Relaxed structures: V9Cu

In V9Cu, every V atom was replaced by Nb, Ta or W. Each began in the structure of V9Cu, and the atoms and the lattice relaxed within its symmetry.

V9Cu (Cmmm), relaxed in PBEsol (Quantum ESPRESSO):
{"group": "Cmmm", "cell": {"a": 2.991, "b": 3.99, "c": 21.371}, "sites": [["Cu", "2c", 0, 0.5, 0.5], ["V", "2a", 0, 0, 0], ["V", "4k", 0, 0, 0.2026], ["V", "4k", 0, 0, 0.4013], ["V", "4l", 0, 0.5, 0.1011], ["V", "4l", 0, 0.5, 0.3031]]}

V9Cu (Cmmm), relaxed in GAM (VASP):
{"group": "Cmmm", "cell": {"a": 3.027, "b": 4.182, "c": 21.299}, "sites": [["Cu", "2c", 0, 0.5, 0.5], ["V", "2a", 0, 0, 0], ["V", "4k", 0, 0, 0.201], ["V", "4k", 0, 0, 0.3982], ["V", "4l", 0, 0.5, 0.1007], ["V", "4l", 0, 0.5, 0.3012]]}

Nb9Cu (Cmmm), relaxed in PBEsol (Quantum ESPRESSO):
{"group": "Cmmm", "cell": {"a": 3.326, "b": 4.381, "c": 23.208}, "sites": [["Cu", "2c", 0, 0.5, 0.5], ["Nb", "2a", 0, 0, 0], ["Nb", "4k", 0, 0, 0.2059], ["Nb", "4k", 0, 0, 0.4102], ["Nb", "4l", 0, 0.5, 0.1031], ["Nb", "4l", 0, 0.5, 0.3088]]}

Nb9Cu (Cmmm), relaxed in GAM (VASP):
{"group": "Cmmm", "cell": {"a": 3.347, "b": 4.598, "c": 23.116}, "sites": [["Cu", "2c", 0, 0.5, 0.5], ["Nb", "2a", 0, 0, 0], ["Nb", "4k", 0, 0, 0.2043], ["Nb", "4k", 0, 0, 0.4063], ["Nb", "4l", 0, 0.5, 0.102], ["Nb", "4l", 0, 0.5, 0.3064]]}

Ta9Cu (Cmmm), relaxed in PBEsol (Quantum ESPRESSO):
{"group": "Cmmm", "cell": {"a": 3.326, "b": 4.541, "c": 22.587}, "sites": [["Cu", "2c", 0, 0.5, 0.5], ["Ta", "2a", 0, 0, 0], ["Ta", "4k", 0, 0, 0.2056], ["Ta", "4k", 0, 0, 0.4092], ["Ta", "4l", 0, 0.5, 0.1028], ["Ta", "4l", 0, 0.5, 0.3086]]}

Ta9Cu (Cmmm), relaxed in GAM (VASP):
{"group": "Cmmm", "cell": {"a": 3.348, "b": 4.651, "c": 22.935}, "sites": [["Cu", "2c", 0, 0.5, 0.5], ["Ta", "2a", 0, 0, 0], ["Ta", "4k", 0, 0, 0.2047], ["Ta", "4k", 0, 0, 0.4064], ["Ta", "4l", 0, 0.5, 0.1022], ["Ta", "4l", 0, 0.5, 0.3072]]}

W9Cu (Cmmm), relaxed in PBEsol (Quantum ESPRESSO):
{"group": "Cmmm", "cell": {"a": 3.164, "b": 4.402, "c": 21.99}, "sites": [["Cu", "2c", 0, 0.5, 0.5], ["W", "2a", 0, 0, 0], ["W", "4k", 0, 0, 0.2036], ["W", "4k", 0, 0, 0.406], ["W", "4l", 0, 0.5, 0.1019], ["W", "4l", 0, 0.5, 0.3055]]}

W9Cu (Cmmm), relaxed in GAM (VASP):
{"group": "Cmmm", "cell": {"a": 3.176, "b": 4.442, "c": 22.15}, "sites": [["Cu", "2c", 0, 0.5, 0.5], ["W", "2a", 0, 0, 0], ["W", "4k", 0, 0, 0.2024], ["W", "4k", 0, 0, 0.404], ["W", "4l", 0, 0.5, 0.1013], ["W", "4l", 0, 0.5, 0.3038]]}

Ta9Cu (Cmmm), held on the lattice of V9Cu, relaxed in r2SCAN (VASP):
{"group": "Cmmm", "cell": {"a": 3.029, "b": 3.996, "c": 21.671}, "sites": [["Cu", "2c", 0, 0.5, 0.5], ["Ta", "2a", 0, 0, 0], ["Ta", "4k", 0, 0, 0.206], ["Ta", "4k", 0, 0, 0.4116], ["Ta", "4l", 0, 0.5, 0.1031], ["Ta", "4l", 0, 0.5, 0.309]]}

Ta9Cu (Cmmm), held on the lattice of V9Cu, relaxed in PBEsol (Quantum ESPRESSO):
{"group": "Cmmm", "cell": {"a": 2.991, "b": 3.99, "c": 21.371}, "sites": [["Cu", "2c", 0, 0.5, 0.5], ["Ta", "2a", 0, 0, 0], ["Ta", "4k", 0, 0, 0.2055], ["Ta", "4k", 0, 0, 0.411], ["Ta", "4l", 0, 0.5, 0.1028], ["Ta", "4l", 0, 0.5, 0.3085]]}

Ta9Cu (Cmmm), held on the lattice of V9Cu, relaxed in GAM (VASP):
{"group": "Cmmm", "cell": {"a": 3.027, "b": 4.182, "c": 21.299}, "sites": [["Cu", "2c", 0, 0.5, 0.5], ["Ta", "2a", 0, 0, 0], ["Ta", "4k", 0, 0, 0.2055], ["Ta", "4k", 0, 0, 0.4102], ["Ta", "4l", 0, 0.5, 0.1026], ["Ta", "4l", 0, 0.5, 0.3081]]}
